Relaxed structures from a DFT study of interstitial H near the interface of monoclinic ZrO2(001) on amorphous SiO2

They can include metastable forms and reference structures, such as a clean host or a free molecule. Learned potentials proposed many of the starting structures, and made any amorphous part.

A periodic cell (HO178Si39Zr50, charge +1), relaxed in r2SCAN:
268
Lattice="11.5549 0 0 0.1303 11.6515 0 0 0 26.6745" pbc="T T T"
O 10.608 1.859 0.115
O 0.563 4.119 0.059
O 2.925 8.7 0.098
O 8.046 8.916 0.113
O 3.492 11.414 0.068
O 1.198 6.804 0.216
O 6.243 4.18 0.312
O 2.819 2.294 0.5
O 0.625 9.39 0.497
O 7.529 0.291 0.608
O 9.773 5.358 0.554
Zr 5.764 11.493 0.652
O 5.51 7.069 0.787
Zr 3.579 6.823 1.003
Zr 10.115 9.085 0.987
Zr 0.821 2.259 1.24
Zr 7.857 4.532 1.239
Zr 9.217 0.793 1.4
Zr 4.794 3.208 1.374
Zr 2.46 10.185 1.547
Zr 0.169 5.634 1.593
Zr 6.904 8.051 1.671
O 1.231 0.324 1.794
O 8.419 2.727 1.842
O 3.697 4.921 1.789
O 5.957 9.822 1.909
O 10.782 7.433 2.049
O 5.537 1.475 2.368
O 10.231 10.793 2.425
O 7.836 6.223 2.48
O 0.945 3.822 2.565
O 3.347 8.455 2.594
O 8.725 8.736 2.749
O 10.936 1.765 2.773
O 1.774 6.331 2.824
O 3.927 11.063 2.788
O 6.384 4.055 2.851
O 3.572 2.867 3.239
O 8.2 0.561 3.286
O 10.429 5.163 3.254
O 1.273 9.818 3.278
O 5.956 7.649 3.514
Zr 0.251 0.013 3.683
Zr 7.239 2.327 3.714
Zr 2.688 4.655 3.728
Zr 9.612 7.039 3.745
Zr 4.919 9.442 3.766
Zr 4.039 1.073 4.03
Zr 1.822 8.015 4.139
Zr 8.78 10.405 4.106
Zr 10.976 3.396 4.175
Zr 6.409 5.749 4.183
O 1.989 0.791 4.447
O 4.401 5.427 4.523
O 6.761 10.097 4.514
O 8.968 3.03 4.585
O 11.363 7.592 4.628
O 5.93 1.345 5.063
O 1.334 3.678 5.134
O 10.656 10.654 5.076
O 8.308 5.991 5.154
O 3.701 8.329 5.192
O 11.283 1.49 5.39
O 6.704 3.826 5.437
O 9.078 8.464 5.433
O 4.461 10.821 5.382
O 2.124 6.134 5.453
O 3.65 2.106 5.931
O 1.407 9.084 5.937
O 8.382 11.47 5.943
O 10.607 4.472 5.992
O 6.036 6.692 6.09
Zr 1.642 1.764 6.325
Zr 6.382 11.065 6.331
Zr 8.586 4.107 6.403
Zr 3.995 6.433 6.417
Zr 10.987 8.701 6.394
Zr 10.016 0.436 6.742
Zr 5.39 2.789 6.738
Zr 0.806 5.13 6.81
Zr 7.791 7.426 6.823
Zr 3.168 9.747 6.766
O 2.205 11.554 7.085
O 4.46 4.603 7.199
O 6.854 9.239 7.192
O 9.167 2.317 7.283
O 11.476 6.946 7.336
O 6.304 1.092 7.708
O 10.988 10.391 7.677
O 1.675 3.42 7.756
O 8.662 5.738 7.823
O 4.065 8.055 7.826
O 0.148 1.306 8.021
O 4.877 10.623 7.979
O 7.125 3.665 8.062
O 2.502 5.99 8.091
O 9.473 8.264 8.132
O 2.023 9.378 8.537
O 8.881 0.082 8.566
O 4.329 2.468 8.579
O 11.231 4.762 8.689
O 6.725 7.115 8.748
Zr 1.145 11.21 8.931
Zr 8.025 1.906 8.983
Zr 3.392 4.278 9.017
Zr 5.744 8.911 9.018
Zr 10.363 6.608 9.165
Zr 4.805 0.623 9.302
Zr 0.189 2.947 9.409
Zr 9.465 9.931 9.405
Zr 7.196 5.286 9.47
Zr 2.547 7.64 9.502
O 2.795 0.259 9.703
O 5.188 4.946 9.943
O 7.475 9.606 9.863
O 0.556 7.217 10.064
O 9.774 2.256 10.153
O 11.312 10.32 10.242
O 6.672 0.878 10.329
O 2.048 3.255 10.341
O 9.059 5.461 10.459
O 4.457 7.841 10.478
O 0.575 1.067 10.602
O 7.465 3.355 10.607
O 5.189 10.342 10.599
O 2.896 5.676 10.669
O 9.837 8.061 10.903
O 4.402 1.676 11.103
O 2.126 8.995 11.143
O 9.05 11.084 11.239
O 11.347 3.931 11.318
Zr 2.451 1.276 11.529
O 6.794 6.245 11.627
Zr 10.598 0.328 11.722
Zr 9.3 3.745 11.701
Zr 4.784 6.007 11.695
Zr 7.112 10.59 11.716
Zr 0.186 8.428 11.831
Zr 6.212 2.281 11.861
Zr 3.853 9.601 11.998
Zr 1.579 4.69 12.055
O 2.898 11.265 12.437
Zr 8.49 7.169 12.538
O 5.045 3.907 12.56
O 1.507 6.959 12.579
O 7.622 8.921 12.557
O 11.435 10.363 12.71
O 2.558 2.952 12.913
O 7.275 0.767 12.972
O 9.702 1.782 13.011
O 3.987 7.845 13.121
O 5.464 10.703 13.133
O 7.666 3.19 13.16
O 9.498 5.1 13.168
O 0.564 0.822 13.347
O 3.332 5.468 13.299
O 10.635 7.265 13.367
Si 4.019 3.176 13.615
O 4.763 1.652 13.67
O 0.506 4.896 13.698
Si 2.728 6.938 13.655
Si 8.263 1.812 13.791
H 0.525 1.577 13.95
Si 10.733 5.729 14.05
O 1.486 9.498 14.179
Si 0.568 10.941 14.22
Si 4.985 0.109 14.311
O 8.148 6.989 14.505
O 10.661 10.804 14.984
O 3.83 11.157 15.023
O 3.919 3.62 15.118
O 2.236 7.248 15.169
O 8.141 1.741 15.404
O 6.067 0.274 15.48
O 1.381 11.639 15.538
O 10.562 5.454 15.635
Si 1.564 8.666 15.601
O 8.976 9.043 15.942
Si 8.234 7.597 15.991
O 11.597 8.629 16.126
Si 10.396 9.745 16.177
Si 2.741 11.085 16.202
Si 6.828 1.392 16.356
O 5.916 2.723 16.587
Si 4.53 3.586 16.607
O 6.749 7.78 16.567
O 2.508 9.518 16.602
O 4.722 5.137 16.985
O 8.993 6.71 17.139
Si 10.325 5.803 17.203
O 3.146 0.268 17.456
O 3.377 2.911 17.507
O 10.428 10.5 17.588
O 11.624 6.599 17.744
O 7.179 0.731 17.782
O 4.536 7.735 17.769
Si 6.048 8.342 17.898
O 6.314 9.933 17.925
Si 4.152 6.183 18.09
O 2.566 6.024 18.249
Si 2.947 1.604 18.346
O 10.155 4.58 18.291
O 1.4 1.663 18.777
Si 7.054 11.102 18.777
Si 1.154 6.402 18.921
Si 10.134 10.673 19.16
O 6.619 7.774 19.317
O 4.916 5.755 19.446
O 8.517 10.701 19.372
O 10.732 0.378 19.638
O 3.959 1.553 19.583
O 1.313 7.771 19.742
Si 10.789 4.363 19.805
O 0.616 5.212 19.874
Si 0.336 1.445 19.985
O 10.821 9.452 19.982
O 6.012 11.412 19.974
O 11.114 2.836 20.172
Si 6.136 6.505 20.192
O 7.383 5.513 20.393
O 1.804 10.206 20.52
Si 0.71 8.997 20.576
Si 4.813 0.746 20.682
O 9.801 4.87 20.98
O 1.186 0.98 21.305
O 5.753 1.802 21.451
Si 8.334 5.017 21.604
O 3.818 11.629 21.596
O 5.535 6.906 21.651
Si 2.216 11.309 21.654
O 7.742 3.583 22.15
O 5.243 4.276 22.083
O 0.531 8.571 22.132
Si 6.227 3.023 22.374
Si 5.084 5.766 22.708
O 8.331 6.16 22.78
O 1.767 10.669 23.098
O 3.587 5.895 23.235
Si 0.781 9.408 23.49
O 6.051 2.446 23.889
O 6.053 5.873 24.005
Si 7.467 6.619 24.087
O 10.921 9.906 24.069
O 7.238 8.2 24.323
O 10.221 0.704 24.408
O 1.733 4.691 24.426
O 11.341 3 24.481
O 3.544 1.435 24.63
O 8.401 10.471 24.554
Si 3.243 5.181 24.653
O 1.378 8.452 24.651
O 10.816 5.529 24.823
Si 4.83 2.425 24.927
Si 9.921 10.859 24.878
O 4.18 3.895 25.002
Si 0.348 4.379 25.123
Si 11.199 1.621 25.266
Si 7.394 9.465 25.34
O 8.242 6.056 25.408
O 1.143 1.064 25.719
O 3.472 6.198 25.837
Si 9.798 6.253 25.846
O 6.055 10.252 25.764
Si 2.777 1.089 26.019
O 10.243 7.767 26.077
Si 1.423 8.283 26.25
O 5.279 1.836 26.39
O 10.069 10.862 26.501

A periodic cell (HO178Si39Zr50, charge +1), relaxed in r2SCAN:
268
Lattice="11.5549 0 0 0.1303 11.6515 0 0 0 26.6745" pbc="T T T"
O 10.601 1.857 0.107
O 0.565 4.117 0.05
O 2.913 8.703 0.091
O 8.031 8.911 0.111
O 3.481 11.408 0.066
O 1.197 6.799 0.208
O 6.213 4.183 0.309
O 2.802 2.287 0.498
O 0.608 9.38 0.494
O 7.51 0.272 0.618
O 9.756 5.343 0.553
Zr 5.742 11.481 0.658
O 5.502 7.054 0.773
Zr 3.57 6.816 0.973
Zr 10.097 9.075 0.983
Zr 0.807 2.248 1.238
Zr 7.832 4.52 1.234
Zr 9.201 0.785 1.397
Zr 4.77 3.204 1.383
Zr 2.438 10.175 1.546
Zr 0.153 5.626 1.589
Zr 6.885 8.04 1.67
O 1.211 0.313 1.794
O 8.386 2.71 1.826
O 3.661 4.918 1.775
O 5.926 9.802 1.9
O 10.759 7.421 2.043
O 5.512 1.461 2.374
O 10.208 10.778 2.421
O 7.814 6.206 2.482
O 0.918 3.807 2.562
O 3.319 8.433 2.585
O 8.701 8.721 2.74
O 10.91 1.75 2.765
O 6.352 4.041 2.844
O 1.734 6.314 2.835
O 3.904 11.047 2.786
O 3.543 2.854 3.236
O 8.187 0.551 3.292
O 10.413 5.154 3.253
O 1.251 9.804 3.278
O 5.93 7.629 3.51
Zr 7.204 2.308 3.708
Zr 2.653 4.642 3.73
Zr 9.583 7.021 3.739
Zr 0.348 11.646 3.679
Zr 4.884 9.418 3.764
Zr 4.009 1.056 4.029
Zr 1.791 7.999 4.14
Zr 8.744 10.384 4.103
Zr 10.944 3.379 4.17
Zr 6.379 5.729 4.184
O 1.958 0.765 4.448
O 4.371 5.405 4.52
O 6.722 10.086 4.498
O 8.933 3.039 4.553
O 11.331 7.582 4.621
O 5.898 1.321 5.06
O 1.305 3.656 5.136
O 10.624 10.629 5.078
O 8.282 5.967 5.163
O 3.668 8.307 5.189
O 11.247 1.465 5.381
O 6.665 3.8 5.427
O 9.038 8.439 5.419
O 4.422 10.798 5.38
O 2.094 6.109 5.46
O 3.613 2.083 5.925
O 1.37 9.061 5.944
O 8.343 11.415 5.947
O 10.574 4.428 6
O 6.005 6.653 6.093
Zr 1.606 1.735 6.322
Zr 6.338 11.036 6.329
Zr 8.547 4.078 6.394
Zr 3.964 6.398 6.42
Zr 10.944 8.674 6.39
Zr 9.976 0.407 6.733
Zr 5.35 2.766 6.734
Zr 0.776 5.094 6.816
Zr 7.765 7.393 6.827
Zr 3.131 9.724 6.77
O 2.176 11.537 7.104
O 9.059 2.253 7.202
O 4.42 4.571 7.208
O 6.795 9.192 7.165
O 11.425 6.903 7.311
O 6.245 1.062 7.699
O 10.954 10.363 7.695
O 1.653 3.381 7.767
O 4.027 8.022 7.816
O 8.639 5.692 7.855
O 0.106 1.286 8.01
O 4.831 10.593 7.981
O 7.072 3.647 8.05
O 2.474 5.949 8.104
O 9.437 8.24 8.097
O 1.999 9.357 8.55
O 8.852 0.061 8.556
O 4.28 2.435 8.58
O 11.207 4.719 8.687
O 6.701 7.07 8.755
Zr 7.94 1.862 8.935
Zr 1.093 11.191 8.941
Zr 3.353 4.235 9.036
Zr 5.709 8.871 9.001
Zr 10.313 6.555 9.139
Zr 4.712 0.594 9.324
Zr 0.173 2.903 9.408
Zr 9.444 9.906 9.398
Zr 7.151 5.24 9.496
Zr 2.514 7.612 9.491
O 2.715 0.224 9.748
O 7.452 9.572 9.817
O 9.712 2.405 9.958
O 5.148 4.903 9.957
O 0.535 7.131 9.995
O 6.604 0.827 10.31
O 11.329 10.188 10.271
O 2.008 3.201 10.377
O 4.438 7.79 10.458
O 0.45 0.98 10.627
O 7.397 3.281 10.588
O 9.012 5.406 10.564
O 5.173 10.3 10.577
O 2.859 5.63 10.713
O 9.755 7.97 10.803
O 4.329 1.644 11.128
O 2.109 8.92 11.168
O 9.019 11.061 11.193
O 11.308 3.93 11.345
Zr 2.308 1.201 11.618
Zr 9.301 3.57 11.59
O 6.745 6.202 11.635
Zr 4.733 5.97 11.724
Zr 7.095 10.573 11.661
Zr 6.137 2.22 11.848
Zr 0.123 8.306 11.768
Zr 10.818 11.592 11.918
Zr 3.862 9.538 11.969
Zr 1.574 4.626 12.092
Zr 8.444 7.161 12.437
O 3.052 11.234 12.434
O 7.603 8.876 12.501
O 5.027 3.865 12.602
O 1.467 6.945 12.672
O 11.026 9.859 12.78
O 7.232 0.713 12.941
O 9.683 1.641 12.896
O 2.554 2.909 12.929
O 7.682 3.123 13.126
O 4.016 7.782 13.094
O 0.685 0.612 13.232
O 10.54 6.969 13.187
O 5.501 10.609 13.152
O 3.301 5.453 13.358
O 9.468 4.758 13.455
Si 4.009 3.09 13.637
O 4.766 1.58 13.688
Si 8.282 1.718 13.721
Si 2.73 6.945 13.681
O 0.525 4.794 13.761
H 8.728 4.547 14.045
Si 10.774 5.622 14.108
Si 5.04 0.034 14.318
O 1.589 9.877 14.334
O 8.203 6.925 14.461
Si 0.841 11.353 14.558
O 3.898 3.536 15.138
O 3.947 11.081 15.142
O 10.88 11.089 15.124
O 2.299 7.459 15.159
O 8.203 1.705 15.344
O 6.151 0.244 15.458
Si 1.612 8.859 15.619
O 9.059 9.158 15.606
O 10.597 5.47 15.695
O 1.536 0.376 15.795
Si 8.339 7.709 15.865
O 11.614 8.709 16.032
Si 10.436 9.845 16.083
Si 6.894 1.383 16.317
Si 2.932 11.183 16.383
O 5.999 2.739 16.513
O 6.877 7.892 16.502
Si 4.604 3.591 16.58
O 2.458 9.662 16.758
O 4.778 5.167 16.873
O 9.164 6.97 17.081
Si 10.407 5.952 17.235
O 3.461 0.302 17.624
O 3.521 2.962 17.586
O 10.304 10.423 17.567
O 0.216 6.668 17.712
O 4.666 7.739 17.728
O 7.228 0.76 17.767
Si 6.175 8.355 17.873
Si 4.266 6.187 18.034
O 6.41 9.946 17.959
O 10.155 4.771 18.347
O 2.686 6.061 18.279
Si 3.103 1.666 18.441
O 1.528 1.649 18.762
Si 7.097 11.155 18.795
Si 1.264 6.451 18.922
Si 10.154 10.7 19.143
O 5.079 5.695 19.34
O 6.749 7.731 19.269
O 8.552 10.797 19.441
O 10.817 0.403 19.522
O 4.024 1.718 19.747
O 1.391 7.82 19.746
Si 10.852 4.43 19.811
Si 0.405 1.472 19.923
O 0.686 5.27 19.866
O 6.006 11.465 19.946
O 11.187 2.877 20.045
O 10.87 9.494 19.965
Si 6.245 6.465 20.145
O 7.494 5.49 20.404
O 1.846 10.248 20.524
Si 0.756 9.039 20.569
Si 4.867 0.785 20.753
O 9.898 4.852 21.051
O 1.2 1.015 21.284
O 3.713 0.006 21.626
O 5.88 1.738 21.563
Si 8.416 5.016 21.646
O 5.567 6.858 21.575
Si 2.235 11.351 21.663
O 5.298 4.237 22.056
O 0.555 8.606 22.12
O 7.812 3.596 22.214
Si 6.301 3.019 22.431
Si 5.112 5.736 22.654
O 8.379 6.183 22.796
O 1.76 10.711 23.101
O 3.611 5.858 23.179
Si 0.783 9.437 23.486
O 6.089 2.495 23.958
O 6.069 5.87 23.956
Si 7.474 6.625 24.083
O 10.913 9.918 24.057
O 7.228 8.201 24.321
O 10.208 0.711 24.405
O 1.724 4.734 24.408
O 11.364 2.995 24.472
O 3.555 1.439 24.634
Si 3.245 5.196 24.62
O 1.372 8.472 24.644
O 8.392 10.471 24.552
O 10.795 5.512 24.822
Si 4.831 2.441 24.95
Si 9.911 10.863 24.874
O 4.157 3.902 25.003
Si 0.351 4.382 25.115
Si 11.198 1.62 25.26
Si 7.382 9.466 25.34
O 8.223 6.052 25.415
O 1.138 1.05 25.709
O 3.479 6.235 25.786
Si 9.783 6.239 25.847
O 6.042 10.252 25.759
Si 2.772 1.084 26.014
O 10.23 7.753 26.073
Si 1.412 8.281 26.243
O 5.263 1.838 26.412
O 10.058 10.859 26.496

A periodic cell (HO178Si39Zr50, charge +1), relaxed in r2SCAN:
268
Lattice="11.5549 0 0 0.1303 11.6515 0 0 0 26.6745" pbc="T T T"
O 0.558 4.118 0.04
O 10.602 1.853 0.092
O 2.912 8.707 0.083
O 8.032 8.921 0.099
O 3.485 11.414 0.059
O 1.194 6.803 0.202
O 6.216 4.189 0.297
O 2.806 2.293 0.492
O 9.76 5.347 0.542
O 0.61 9.386 0.487
O 7.514 0.279 0.605
Zr 5.745 11.489 0.652
O 5.498 7.066 0.764
Zr 3.568 6.823 0.973
Zr 10.098 9.082 0.971
Zr 0.808 2.253 1.225
Zr 7.836 4.527 1.218
Zr 9.204 0.791 1.386
Zr 4.776 3.211 1.377
Zr 2.444 10.182 1.537
Zr 0.155 5.63 1.578
Zr 6.888 8.048 1.655
O 1.216 0.32 1.783
O 8.393 2.718 1.815
O 3.669 4.924 1.769
O 5.935 9.813 1.895
O 10.762 7.426 2.028
O 5.52 1.468 2.369
O 10.214 10.787 2.41
O 7.817 6.216 2.459
O 0.927 3.814 2.551
O 3.327 8.445 2.577
O 8.706 8.732 2.727
O 10.917 1.758 2.754
O 6.36 4.048 2.832
O 1.744 6.325 2.82
O 3.911 11.057 2.779
O 3.554 2.864 3.233
O 10.417 5.16 3.239
O 8.191 0.559 3.279
O 1.259 9.815 3.27
O 5.938 7.641 3.498
Zr 0.229 0.005 3.67
Zr 7.212 2.317 3.699
Zr 2.662 4.651 3.719
Zr 9.591 7.032 3.723
Zr 4.896 9.431 3.756
Zr 4.017 1.065 4.025
Zr 1.802 8.008 4.129
Zr 8.755 10.396 4.092
Zr 10.954 3.388 4.157
Zr 6.384 5.739 4.165
O 1.966 0.779 4.438
O 8.944 3.039 4.546
O 4.378 5.416 4.508
O 6.734 10.097 4.493
O 11.34 7.598 4.604
O 5.908 1.333 5.056
O 1.315 3.665 5.126
O 8.285 5.982 5.13
O 10.635 10.642 5.067
O 3.679 8.318 5.18
O 11.258 1.479 5.374
O 6.675 3.812 5.414
O 2.102 6.12 5.446
O 9.049 8.455 5.402
O 4.435 10.809 5.374
O 3.625 2.089 5.925
O 1.384 9.072 5.935
O 8.358 11.438 5.937
O 10.584 4.449 5.975
O 6.012 6.67 6.074
Zr 1.616 1.753 6.317
Zr 6.353 11.057 6.322
Zr 8.559 4.094 6.376
Zr 3.973 6.409 6.41
Zr 10.957 8.695 6.371
Zr 9.99 0.425 6.728
Zr 5.364 2.777 6.731
Zr 0.785 5.102 6.802
Zr 7.766 7.417 6.795
Zr 3.147 9.731 6.761
O 2.184 11.544 7.087
O 9.097 2.282 7.22
O 4.431 4.583 7.196
O 6.815 9.222 7.163
O 11.438 6.921 7.29
O 6.266 1.075 7.702
O 10.969 10.379 7.681
O 1.66 3.397 7.755
O 8.635 5.725 7.797
O 4.044 8.035 7.808
O 0.119 1.296 8.008
O 7.091 3.658 8.031
O 4.845 10.609 7.977
O 2.482 5.964 8.09
O 9.447 8.265 8.08
O 2.019 9.369 8.546
O 8.869 0.076 8.556
O 4.305 2.454 8.582
O 11.202 4.727 8.662
O 6.703 7.104 8.725
Zr 1.125 11.207 8.919
Zr 7.987 1.897 8.956
Zr 3.349 4.248 9.026
Zr 5.721 8.896 8.998
Zr 10.328 6.582 9.103
Zr 4.76 0.611 9.315
Zr 0.153 2.918 9.418
Zr 7.129 5.266 9.438
Zr 9.447 9.92 9.377
Zr 2.532 7.617 9.487
O 2.756 0.246 9.716
O 7.47 9.597 9.823
O 5.142 4.944 9.928
O 9.71 2.4 10.025
O 0.552 7.127 9.982
O 11.343 10.188 10.247
O 6.652 0.848 10.327
O 2.013 3.207 10.358
O 9.004 5.443 10.432
O 4.452 7.814 10.454
O 0.495 0.97 10.62
O 7.371 3.344 10.577
O 5.193 10.32 10.587
O 2.871 5.637 10.705
O 9.782 7.955 10.808
O 4.367 1.652 11.121
O 2.117 8.914 11.17
O 9.052 11.091 11.208
O 11.323 3.93 11.319
Zr 2.36 1.235 11.572
Zr 9.262 3.783 11.586
O 6.766 6.201 11.62
Zr 4.759 5.982 11.712
Zr 7.122 10.559 11.691
Zr 6.187 2.228 11.845
Zr 0.128 8.256 11.775
Zr 10.879 11.51 11.854
Zr 3.858 9.557 11.962
Zr 1.571 4.638 12.098
O 2.991 11.243 12.419
Zr 8.474 7.124 12.502
O 7.619 8.876 12.499
O 5.06 3.882 12.588
O 1.491 6.905 12.645
O 11.102 9.855 12.779
O 2.581 2.919 12.912
O 7.321 0.7 12.991
O 7.742 3.09 13.088
O 4.011 7.804 13.088
O 9.78 1.601 13.226
O 9.444 4.975 13.184
O 5.497 10.659 13.151
O 0.601 0.668 13.296
O 10.587 7.107 13.288
O 3.331 5.456 13.367
Si 4.033 3.125 13.625
O 4.817 1.619 13.681
O 0.475 4.798 13.728
Si 2.742 6.943 13.676
H 10.581 1.702 13.774
Si 8.225 1.754 13.848
Si 10.683 5.617 14.034
Si 5.043 0.074 14.324
O 1.583 9.89 14.351
O 8.165 7 14.481
Si 0.818 11.345 14.584
O 3.88 3.531 15.136
O 2.287 7.468 15.144
O 3.917 11.156 15.117
O 10.858 11.089 15.155
O 6.136 0.268 15.49
O 8.138 1.779 15.453
O 10.491 5.393 15.627
Si 1.623 8.868 15.634
O 9.06 9.176 15.671
O 1.503 0.371 15.826
Si 8.332 7.728 15.902
O 11.64 8.751 16.107
Si 10.436 9.857 16.143
Si 6.82 1.409 16.397
Si 2.93 11.204 16.383
O 6.873 7.91 16.544
O 5.912 2.743 16.594
Si 4.528 3.61 16.602
O 2.509 9.666 16.746
O 4.718 5.184 16.878
O 9.166 6.953 17.081
Si 10.377 5.886 17.166
O 3.458 0.332 17.618
O 3.421 2.993 17.592
O 0.216 6.575 17.608
O 10.289 10.456 17.617
O 4.643 7.757 17.737
O 7.168 0.781 17.834
Si 6.147 8.376 17.896
Si 4.238 6.209 18.046
O 6.362 9.969 17.975
O 10.128 4.734 18.316
O 2.664 6.088 18.299
Si 3.059 1.677 18.448
O 1.489 1.607 18.779
Si 7.043 11.159 18.839
Si 1.211 6.458 18.873
Si 10.103 10.722 19.19
O 5.06 5.714 19.342
O 6.717 7.764 19.297
O 8.499 10.8 19.475
O 10.749 0.433 19.57
O 3.995 1.737 19.744
O 1.283 7.856 19.657
Si 10.82 4.438 19.789
O 0.639 5.301 19.847
Si 0.366 1.477 19.947
O 10.806 9.526 20.029
O 5.949 11.451 19.988
O 11.181 2.897 20.055
Si 6.22 6.485 20.155
O 7.466 5.506 20.403
O 1.804 10.254 20.52
Si 0.709 9.045 20.562
Si 4.82 0.801 20.766
O 9.869 4.865 21.028
O 1.154 1.018 21.309
O 3.663 0.026 21.634
O 5.84 1.753 21.567
Si 8.394 5.025 21.636
O 5.544 6.874 21.586
Si 2.192 11.352 21.668
O 5.283 4.252 22.062
O 0.561 8.575 22.109
O 7.795 3.6 22.197
Si 6.284 3.031 22.427
Si 5.098 5.749 22.663
O 8.364 6.184 22.793
O 1.73 10.698 23.101
O 3.597 5.87 23.186
Si 0.766 9.414 23.475
O 6.091 2.507 23.957
O 6.057 5.881 23.963
O 10.889 9.889 24.036
Si 7.466 6.632 24.082
O 7.225 8.21 24.314
O 10.227 0.697 24.385
O 1.718 4.728 24.403
O 11.354 2.995 24.461
O 8.383 10.484 24.541
O 3.56 1.444 24.628
Si 3.236 5.197 24.622
O 1.363 8.462 24.639
O 10.789 5.514 24.809
Si 4.832 2.448 24.946
Si 9.909 10.856 24.857
O 4.154 3.906 25.001
Si 0.342 4.381 25.105
Si 11.202 1.616 25.246
Si 7.379 9.476 25.33
O 8.219 6.06 25.413
O 1.144 1.058 25.7
O 3.47 6.233 25.789
Si 9.782 6.245 25.837
O 6.038 10.259 25.753
Si 2.777 1.09 26.008
O 10.23 7.758 26.062
Si 1.411 8.284 26.237
O 5.265 1.844 26.408
O 10.061 10.858 26.479
